Relaxed crystal structures

Ba2CaWO6 (I4/m), relaxed in r2SCAN+rVV10:
{"group": "I4/m", "cell": {"a": 5.905, "c": 8.41}, "sites": [["Ba", "4d", 0, 0.5, 0.25], ["Ca", "2a", 0, 0, 0], ["W", "2b", 0, 0, 0.5], ["O", "4e", 0, 0, 0.2711], ["O", "8h", 0.2437, 0.2992, 0]]}

BaCaTi2O6 (Pmc21), relaxed in r2SCAN+rVV10:
{"group": "Pmc2_1", "cell": {"a": 7.772, "b": 5.56, "c": 5.589}, "sites": [["Ca", "2a", 0, 0.758, 0.04], ["Ba", "2b", 0.5, 0.7507, 0.006], ["Ti", "4c", 0.2413, 0.7514, 0.5195], ["O", "2a", 0, 0.796, 0.4793], ["O", "2b", 0.5, 0.7316, 0.4974], ["O", "4c", 0.2198, 0.4952, 0.246], ["O", "4c", 0.2517, 0.0031, 0.7384]]}

CaPbTi2O6 (Amm2), relaxed in r2SCAN+rVV10:
{"group": "Amm2", "cell": {"a": 3.778, "b": 7.562, "c": 8.676}, "sites": [["Ca", "2a", 0, 0, 0.0344], ["Pb", "2a", 0, 0, 0.5092], ["Ti", "4e", 0.5, 0.2548, 0.2493], ["O", "2b", 0.5, 0, 0.2259], ["O", "2b", 0.5, 0, 0.6738], ["O", "4d", 0, 0.2541, 0.1963], ["O", "4e", 0.5, 0.2954, 0.4493]]}

BaCaTi2O6 (Amm2), no spin, relaxed in r2SCAN+rVV10:
{"group": "Amm2", "cell": {"a": 3.846, "b": 7.672, "c": 8.424}, "sites": [["Ba", "2a", 0, 0, 0], ["Ca", "2a", 0, 0, 0.445], ["Ti", "4e", 0.5, 0.2408, 0.7321], ["O", "2b", 0.5, 0, 0.2482], ["O", "2b", 0.5, 0, 0.7871], ["O", "4d", 0, 0.2436, 0.2678], ["O", "4e", 0.5, 0.2168, 0.5201]]}

CaPb2WO6 (R3), relaxed in r2SCAN+rVV10:
{"group": "R3", "cell": {"a": 5.91, "c": 14.055}, "sites": [["Ca", "3a", 0, 0, 0.01], ["Pb", "3a", 0, 0, 0.2789], ["Pb", "3a", 0, 0, 0.7665], ["W", "3a", 0, 0, 0.5065], ["O", "9b", 0.027, 0.4537, 0.2413], ["O", "9b", 0.9484, 0.5557, 0.748]]}

SrCaTi2O6 (R3), no spin, relaxed in r2SCAN+rVV10:
{"group": "R3", "cell": {"a": 5.469, "c": 13.378}, "sites": [["Sr", "3a", 0, 0, 0.272], ["Ca", "3a", 0, 0, 0.7797], ["Ti", "3a", 0, 0, 0.0234], ["Ti", "3a", 0, 0, 0.5229], ["O", "9b", 0.1046, 0.3328, 0.0981], ["O", "9b", 0.6637, 0.8736, 0.5967]]}

SrCaTi2O6 (Pmn21), no spin, relaxed in r2SCAN+rVV10:
{"group": "Pmn2_1", "cell": {"a": 7.698, "b": 5.464, "c": 5.456}, "sites": [["Sr", "2a", 0, 0.2377, 0], ["Ca", "2a", 0, 0.717, 0.4901], ["Ti", "4b", 0.2495, 0.2466, 0.4937], ["O", "2a", 0, 0.2627, 0.549], ["O", "2a", 0, 0.7572, 0.9318], ["O", "4b", 0.2148, 0.968, 0.2853], ["O", "4b", 0.2233, 0.4809, 0.2349]]}

SrCaTi2O6 (Ama2), no spin, relaxed in r2SCAN+rVV10:
{"group": "Ama2", "cell": {"a": 7.719, "b": 7.707, "c": 7.733}, "sites": [["Sr", "4b", 0.25, 0.0092, 0], ["Ca", "4b", 0.25, 0.0118, 0.4924], ["Ti", "8c", 0.0012, 0.2524, 0.244], ["O", "4a", 0, 0, 0.2282], ["O", "4a", 0, 0, 0.7848], ["O", "4b", 0.25, 0.2416, 0.7137], ["O", "4b", 0.25, 0.2435, 0.293], ["O", "8c", 0.0392, 0.2828, 0.0052]]}

SrCaTi2O6 (Ama2), relaxed in r2SCAN:
{"group": "Ama2", "cell": {"a": 7.736, "b": 7.711, "c": 7.791}, "sites": [["Sr", "4b", 0.25, 0.009, 0], ["Ca", "4b", 0.25, 0.0122, 0.4892], ["Ti", "8c", 0.0015, 0.2534, 0.2422], ["O", "4a", 0, 0, 0.2299], ["O", "4a", 0, 0, 0.7879], ["O", "4b", 0.25, 0.2414, 0.7159], ["O", "4b", 0.25, 0.2438, 0.2934], ["O", "8c", 0.0385, 0.2836, 0.0076]]}

SrCaTi2O6 (Ama2), relaxed in r2SCAN+rVV10:
{"group": "Ama2", "cell": {"a": 7.719, "b": 7.707, "c": 7.733}, "sites": [["Sr", "4b", 0.25, 0.0092, 0], ["Ca", "4b", 0.25, 0.0118, 0.4924], ["Ti", "8c", 0.0012, 0.2524, 0.2441], ["O", "4a", 0, 0, 0.2282], ["O", "4a", 0, 0, 0.7848], ["O", "4b", 0.25, 0.2416, 0.7138], ["O", "4b", 0.25, 0.2435, 0.2929], ["O", "8c", 0.0392, 0.2829, 0.0052]]}

SrCaTi2O6 (Ama2), relaxed in HSE06:
{"group": "Ama2", "cell": {"a": 7.712, "b": 7.682, "c": 7.804}, "sites": [["Sr", "4b", 0.25, 0.0082, 0], ["Ca", "4b", 0.25, 0.0114, 0.4867], ["Ti", "8c", 0.0017, 0.2539, 0.2414], ["O", "4a", 0, 0, 0.2323], ["O", "4a", 0, 0, 0.789], ["O", "4b", 0.25, 0.242, 0.7194], ["O", "4b", 0.25, 0.2442, 0.2928], ["O", "8c", 0.0366, 0.283, 0.0098]]}
